Relaxed surfaces of Ga8PbAs6Te (F-43m)

Miller indices refer to the conventional cell with roughly a = 11.6 Å. A slab's termination, or an adsorbate's site, needn't be the most stable one. Unless it was free, the lattice is the bulk crystal's, which may come from another functional.

A (111) slab (24 As, 32 Ga, 4 Pb and 4 Te atoms), relaxed in r2SCAN with the first 24 atoms held:
64
Lattice="8.2445 0 0 0 14.2799 0 0 0 27.8832" pbc="T T F"
Te 4.122 2.38 11.425
Te 0 9.52 11.425
As 0 2.345 11.45
As 2.091 5.967 11.45
As 6.153 5.967 11.45
As 4.122 9.485 11.45
As 2.031 13.107 11.45
As 6.214 13.107 11.45
Ga 0 2.357 13.942
Ga 2.081 5.961 13.942
Ga 6.163 5.961 13.942
Ga 4.122 9.497 13.942
Ga 2.041 13.101 13.942
Ga 6.203 13.101 13.942
Ga 4.122 2.38 14.148
Ga 0 9.52 14.148
As 2.031 1.173 14.766
As 6.214 1.173 14.766
Pb 0 4.76 14.791
As 4.122 4.795 14.766
As 2.091 8.312 14.766
As 6.153 8.312 14.766
As 0 11.935 14.766
Pb 4.122 11.9 14.791
Pb 6.796 0.768 7.546
Pb 4.816 7.597 7.635
Ga 4.05 4.941 7.863
Ga 2.109 8.277 7.881
Ga 0.173 4.871 7.969
Ga 4.215 12.088 8.006
As 4.103 0.189 8.1
As 2.096 3.399 8.075
As 6.286 3.569 8.115
As 8.081 7.266 8.102
As 6.269 10.776 8.082
As 1.998 10.905 8.124
Ga 8.155 12.431 8.404
Ga 4.128 7.143 10.36
Ga 8.211 14.242 10.41
Ga 1.899 3.673 10.517
Ga 8.242 6.942 10.548
Ga 5.996 10.818 10.541
Ga 4.135 14.096 10.52
Ga 6.362 3.671 10.569
Ga 2.24 10.814 10.59
Ga 2.102 1.235 17.196
Ga 6.119 1.216 17.195
Ga 4.124 4.681 17.192
Ga 1.966 8.383 17.197
Ga 6.29 8.382 17.22
Ga 8.224 11.778 17.221
Ga 0.004 4.896 17.543
Ga 3.953 11.819 17.508
As 6.165 10.697 18.119
As 4.101 0.098 18.176
As 2.138 3.532 18.19
As 6.098 3.516 18.19
Te 4.137 7.139 18.283
As 0.031 7.308 18.32
As 1.892 10.588 18.331
Te 8.236 14.263 18.311
Ga 4.113 2.378 19.323
Ga 7.633 9.843 19.989
Ga 1.616 8.546 20.441

A (111) slab (12 As, 16 Ga, 2 Pb and 2 Te atoms), relaxed in r2SCAN with the first 16 atoms held:
32
Lattice="8.2445 0 0 -4.1223 7.14 0 0 0 25.3917" pbc="T T F"
Ga -1.9 3.663 10.518
Ga 1.9 3.663 10.518
Ga 0 6.953 10.518
Ga 0 0 10.608
Te 4.122 2.38 11.425
As 0 2.345 11.45
As -2.091 5.967 11.45
As 2.091 5.967 11.45
Ga 0 2.357 13.942
Ga -2.081 5.961 13.942
Ga 2.081 5.961 13.942
Ga 4.122 2.38 14.148
As 2.031 1.173 14.766
As 6.214 1.173 14.766
Pb 0 4.76 14.791
As 4.122 4.795 14.766
Ga 0 4.76 6.436
Pb 0 0 7.662
Ga 2.215 1.279 7.836
Ga 6.03 1.279 7.836
Ga 4.122 4.583 7.836
As -1.947 3.636 8.048
As 1.947 3.636 8.048
As 0 7.008 8.048
Ga 2.141 1.236 17.264
Ga 6.103 1.236 17.264
Ga 4.122 4.668 17.264
Ga 0 4.76 17.619
As 4.122 0.025 18.086
As 2.083 3.558 18.086
As 6.162 3.558 18.086
Te 0 0 18.303

A (110) slab (18 As, 24 Ga, 3 Pb and 3 Te atoms), relaxed in r2SCAN with the first 16 atoms held:
48
Lattice="8.2445 0 0 0 11.6595 0 0 0 24.8871" pbc="T T F"
Ga 4.122 10.088 11.332
As 2.091 2.915 11.464
As 6.153 2.915 11.464
Ga 4.122 4.358 11.474
As 2.031 8.745 11.524
As 6.214 8.745 11.524
Ga 0 10.188 11.514
Ga 0 4.258 11.655
Te 4.122 0 13.555
Ga 1.9 1.572 13.555
Ga 6.345 1.572 13.555
Pb 4.122 5.83 13.555
As 0 5.873 13.555
Ga 2.041 7.301 13.555
Ga 6.203 7.301 13.555
As 0 11.617 13.555
As 2.183 2.81 7.241
As 6.061 2.81 7.241
As 2.133 8.459 7.211
As 6.111 8.459 7.211
Ga 0 9.619 7.728
Ga 0 3.715 7.786
Ga 4.122 4.146 7.84
Ga 4.122 9.782 7.845
Pb 0 0.01 9.316
As 4.122 0.035 9.415
Ga 2.12 1.504 9.381
Ga 6.125 1.504 9.381
Ga 2.206 7.436 9.429
Ga 6.039 7.436 9.429
Te 0 5.84 9.452
As 4.122 5.878 9.506
Ga 0 4.256 15.466
As 1.981 8.874 15.498
As 6.264 8.874 15.498
As 2.049 2.863 15.654
As 6.196 2.863 15.654
Ga 4.122 4.29 15.672
Ga 4.122 10.105 15.825
Ga 0 10.463 15.874
Ga 2.255 7.007 16.983
Ga 5.989 7.007 16.983
Ga 1.96 1.003 17.314
Ga 6.284 1.003 17.314
Te 0 5.769 17.743
As 4.122 11.578 17.721
As 4.122 5.716 17.817
Pb 0 11.298 18.564

A (311) slab (36 As, 48 Ga, 6 Pb and 6 Te atoms), relaxed in r2SCAN with the first 32 atoms held:
96
Lattice="14.2799 0 0 4.76 15.787 0 0 0 23.7212" pbc="T T F"
As 8.347 6.094 10.725
As 10.727 13.988 10.725
Pb 7.14 2.153 10.764
As 14.315 2.174 10.777
As 15.487 6.063 10.777
Pb 9.52 10.046 10.764
As 16.695 10.067 10.777
As 17.867 13.956 10.777
Ga 11.9 2.702 11.1
Ga 13.183 6.958 11.1
Ga 14.28 10.595 11.1
Ga 15.563 14.851 11.1
Ga 4.737 2.877 11.208
Ga 7.117 10.771 11.208
Ga 6.043 6.789 11.376
Ga 8.423 14.683 11.376
As 3.553 1.113 12.509
As 4.725 5.002 12.509
Te 11.9 5.023 12.522
As 5.932 9.007 12.509
As 7.105 12.896 12.509
Te 14.28 12.917 12.522
As 10.692 1.082 12.561
As 13.072 8.975 12.561
Ga 1.201 1.811 12.949
Ga 2.38 5.72 12.949
Ga 3.581 9.705 12.949
Ga 4.76 13.613 12.949
Ga 8.341 1.791 12.983
Ga 9.333 5.797 12.996
Ga 10.721 9.684 12.983
Ga 11.713 13.69 12.996
Pb 14.834 5.138 6.635
Pb 17.217 13.048 6.629
As 12.973 0.07 7.197
As 7.497 5.022 7.192
As 8.211 7.429 7.178
As 15.346 7.945 7.198
As 9.877 12.921 7.189
As 10.595 15.328 7.175
Ga 12.448 4.914 7.943
Ga 14.83 12.808 7.934
Ga 4.188 0.935 8.218
Ga 10.972 0.9 8.181
Ga 5.347 4.766 8.228
Ga 6.569 8.829 8.223
Ga 13.351 8.795 8.18
Ga 7.728 12.654 8.223
As 10.779 3.261 8.933
As 13.159 11.157 8.928
As 3.576 3.204 8.969
As 11.795 7.104 9.028
As 5.952 11.1 8.967
As 14.177 14.999 9.027
Te 4.603 7.205 9.055
Te 6.986 15.1 9.055
Ga 15.189 4.069 9.237
Ga 17.556 11.961 9.231
Ga 8.366 4.049 9.356
Ga 9.411 7.812 9.363
Ga 10.744 11.941 9.351
Ga 11.793 15.703 9.364
Ga 13.87 0.091 9.467
Ga 16.247 7.998 9.466
As 1.197 3.94 14.223
As 3.638 11.819 14.232
As 7.142 0.038 14.258
Pb 14.009 0.079 14.329
As 8.327 3.9 14.253
As 9.483 7.945 14.251
Pb 16.457 7.998 14.341
As 10.669 11.803 14.252
Ga 4.746 0.585 14.63
Ga 6.04 4.742 14.642
Ga 7.077 8.511 14.684
Ga 8.324 12.57 14.658
Ga 11.539 0.829 14.924
Ga 13.979 8.704 14.888
Ga 13.207 4.657 15.04
Ga 15.641 12.491 14.973
Ga 6.575 15.243 15.752
Ga 10.085 4.315 15.894
Ga 2.916 4.558 15.91
Ga 10.777 6.672 15.861
Ga 3.948 6.938 15.947
Ga 12.469 12.158 15.855
Ga 13.179 14.506 15.867
Te 4.917 2.773 16.146
As 8.762 14.54 16.147
As 6.31 6.67 16.152
As 13.11 6.841 16.25
Te 7.186 10.713 16.164
As 14.328 10.743 16.226
As 15.509 14.687 16.228
As 11.926 2.865 16.255
Ga 4.28 10.4 16.386

A (331) slab (24 As, 32 Ga, 4 Pb and 4 Te atoms), relaxed in r2SCAN with the first 27 atoms held:
64
Lattice="8.2445 0 0 4.1223 17.9685 0 0 0 24.1721" pbc="T T F"
Ga 8.245 17.894 10.094
Te 8.245 7.566 10.245
As 6.153 16.543 10.216
As 10.336 16.543 10.216
As 4.122 7.524 10.255
Ga 4.122 12.146 11.118
Ga 2.081 3.324 11.245
Ga 6.163 3.324 11.245
Ga 8.245 12.285 11.271
As 4.122 1.933 11.573
Pb 8.245 1.891 11.583
As 6.214 10.883 11.612
As 10.275 10.883 11.612
Ga 4.122 6.602 12.57
Ga 6.345 15.715 12.56
Ga 10.144 15.715 12.56
Ga 8.245 6.546 12.769
As 2.091 5.194 12.891
As 6.153 5.194 12.891
As 8.245 14.144 12.93
Te 4.122 14.186 12.92
Ga 4.122 0.797 13.792
Ga 8.245 0.937 13.946
Ga 6.203 9.944 13.92
Ga 10.286 9.944 13.92
As 8.245 8.553 14.248
Pb 4.122 8.511 14.258
As 8.245 0.834 7.367
Te 4.122 0.844 7.485
As 6.074 9.491 7.471
As 10.415 9.491 7.471
Ga 8.245 10.592 7.617
Ga 8.245 5.984 7.757
Ga 4.122 10.946 7.776
Ga 1.894 2.251 7.93
Ga 6.351 2.251 7.93
Pb 8.245 13.042 8.458
As 4.122 13.202 8.841
As 1.952 4.421 8.931
As 6.293 4.421 8.931
Ga 4.122 5.445 8.949
Ga 6.198 14.475 8.993
Ga 10.291 14.475 8.993
Ga 8.245 0.011 9.778
Ga 2.181 9.067 9.925
Ga 6.063 9.067 9.925
As 6.183 17.452 14.25
As 10.306 17.452 14.25
Ga 8.245 12.936 15.095
Ga 1.884 4.125 15.187
Ga 6.36 4.125 15.187
Ga 4.122 12.931 15.511
As 8.245 2.633 15.721
Te 4.122 2.668 15.67
As 6.246 11.655 15.717
As 10.243 11.655 15.717
Ga 8.245 6.931 16.148
Ga 6.247 15.752 16.078
Ga 10.242 15.752 16.078
Ga 4.122 6.773 16.25
As 4.122 14.93 16.941
As 1.998 5.813 17.014
As 6.246 5.813 17.014
Pb 8.245 14.453 17.568
